Relaxed surfaces of CoNi7Si8 (P-1)

Miller indices refer to the conventional cell with roughly a = 7.6 Å, b = 7.6 Å, c = 8.3 Å, alpha = 114.4°, beta = 114.4°, gamma = 95.2°. A slab's termination, or an adsorbate's site, needn't be the most stable one. Unless it was free, the lattice is the bulk crystal's, which may come from another functional.

A (1-10) slab (4 Co, 28 Ni and 32 Si atoms), relaxed in PBEsol:
64
Lattice="8.3621 0 0 -2.113 8.0905 0 0 0 24.2354" pbc="T T F"
Si 1.641 3.481 7.068
Si 4.792 7.575 7.098
Si 4.669 1.956 7.467
Si -0.564 6.054 7.492
Ni 2.463 1.497 7.69
Ni -0.479 3.803 7.694
Ni 5.589 5.557 7.699
Ni 2.63 7.784 7.687
Co 6.639 1.385 8.232
Ni 3.587 3.753 8.234
Ni 1.429 5.436 8.237
Ni -1.629 7.822 8.271
Si 0.395 1.933 8.803
Si 5.963 3.648 8.762
Si 3.562 5.944 8.809
Si 0.747 7.728 8.829
Si 5.476 0.248 9.796
Si 2.779 2.293 9.821
Si 0.201 4.316 9.84
Si 5.926 6.352 9.837
Ni 7.707 0.522 10.415
Ni 5.041 2.472 10.386
Ni 2.468 4.542 10.414
Co -0.199 6.51 10.376
Ni 3.512 0.45 11.023
Ni 6.601 4.514 11.041
Ni 0.886 2.512 11.075
Ni 3.999 6.537 11.068
Si 1.23 0.197 11.637
Si 6.966 2.28 11.653
Si 4.341 4.254 11.669
Si 1.696 6.292 11.669
Si 4.515 1.76 12.582
Si 1.89 3.843 12.598
Si -0.689 5.839 12.567
Si 5.028 7.877 12.567
Ni 2.234 1.528 13.16
Ni -0.393 3.59 13.212
Ni 5.37 5.594 13.167
Ni 2.767 7.617 13.195
Ni 6.44 1.568 13.849
Ni 3.774 3.518 13.82
Ni -1.461 7.589 13.821
Co 1.206 5.621 13.859
Si 0.341 1.748 14.415
Si 6.006 3.792 14.439
Si 3.443 5.779 14.398
Si 0.806 7.814 14.396
Si 2.724 2.107 15.432
Si 0.26 4.402 15.406
Si 5.807 6.187 15.426
Si 5.519 0.392 15.474
Ni 7.895 0.287 16.001
Co 4.843 2.656 16.004
Ni 2.636 4.309 15.965
Ni -0.422 6.695 15.998
Ni 3.599 0.237 16.542
Ni 0.656 2.543 16.545
Ni 6.739 4.346 16.549
Ni 3.78 6.574 16.536
Si 1.57 6.077 16.743
Si 6.813 2.084 16.769
Si 4.577 4.556 17.137
Si 1.478 0.559 17.167

A (20-1) slab (6 Co, 42 Ni and 48 Si atoms), relaxed in PBEsol:
96
Lattice="7.5575 0 0 -0.0019 13.2357 0 0 0 24.6183" pbc="T T F"
Si 2.141 2.389 7.139
Si 2.523 5.796 7.085
Si 2.182 9.051 7.07
Si 2.494 12.44 7.091
Si 5.219 5.752 7.649
Si 5.588 2.497 7.664
Si 5.222 12.393 7.708
Ni 3.861 1.04 7.823
Ni 3.818 3.899 7.812
Ni 3.852 7.633 7.824
Si 5.538 9.132 7.789
Ni 3.795 10.562 7.811
Ni 0.176 5.747 7.927
Ni 0.172 12.465 7.929
Ni 0.166 9.078 8.048
Co 0.164 2.485 8.099
Ni 6.114 0.761 9.205
Ni 6.111 4.219 9.21
Ni 6.119 7.327 9.171
Co 6.117 10.85 9.186
Ni 2.447 5.764 9.344
Si 0.83 0.809 9.401
Ni 2.4 2.49 9.43
Si 0.811 4.157 9.409
Si 0.834 7.384 9.37
Ni 2.374 9.115 9.371
Si 0.792 10.805 9.365
Ni 2.445 12.398 9.354
Si 3.938 0.836 10.054
Si 3.938 4.128 10.06
Si 3.926 7.46 10.056
Si 3.957 10.734 10.061
Si 5.879 2.489 10.726
Si 5.832 9.113 10.686
Si 5.829 5.789 10.825
Si 5.839 12.396 10.793
Si 1.373 5.77 11.441
Si 1.416 9.096 11.425
Si 1.364 12.408 11.416
Si 1.385 2.512 11.491
Ni 7.351 7.466 11.533
Ni 7.353 0.843 11.571
Ni 3.658 2.471 11.646
Ni 7.34 4.137 11.608
Ni 3.636 5.803 11.648
Co 3.66 9.084 11.611
Ni 7.357 10.724 11.577
Ni 3.631 12.425 11.645
Ni 2.023 0.812 12.973
Ni 5.854 2.513 13.041
Co 1.994 4.154 13.007
Ni 2.018 7.434 12.97
Ni 5.871 9.1 13.01
Ni 1.995 10.767 12.973
Ni 5.858 12.395 13.047
Ni 5.861 5.772 13.085
Si 4.268 10.726 13.128
Si 4.29 0.829 13.202
Si 4.238 4.142 13.193
Si 4.281 7.467 13.178
Si 7.372 0.841 13.825
Si 7.382 7.449 13.794
Si 7.38 4.125 13.932
Si 7.332 10.748 13.892
Si 1.697 2.503 14.557
Si 1.727 5.778 14.562
Si 1.716 9.11 14.559
Si 1.716 12.401 14.564
Ni 3.28 4.122 15.247
Si 4.819 5.853 15.249
Si 4.843 9.08 15.209
Ni 3.254 10.748 15.188
Si 4.823 12.428 15.217
Ni 3.209 0.84 15.265
Si 4.862 2.433 15.254
Ni 3.207 7.473 15.274
Co 7.095 2.387 15.432
Ni 7.093 5.911 15.447
Ni 7.101 9.018 15.408
Ni 7.097 12.476 15.413
Co 5.49 10.752 16.52
Ni 5.488 4.159 16.57
Ni 5.482 0.772 16.689
Ni 5.478 7.491 16.692
Ni 1.859 2.676 16.807
Si 0.116 4.106 16.83
Ni 1.802 5.605 16.795
Ni 1.836 9.338 16.807
Ni 1.792 12.198 16.795
Si 0.432 0.845 16.91
Si 0.435 7.485 16.969
Si 0.066 10.741 16.954
Si 3.159 0.798 17.527
Si 3.472 4.186 17.549
Si 3.131 7.441 17.533
Si 3.513 10.849 17.48
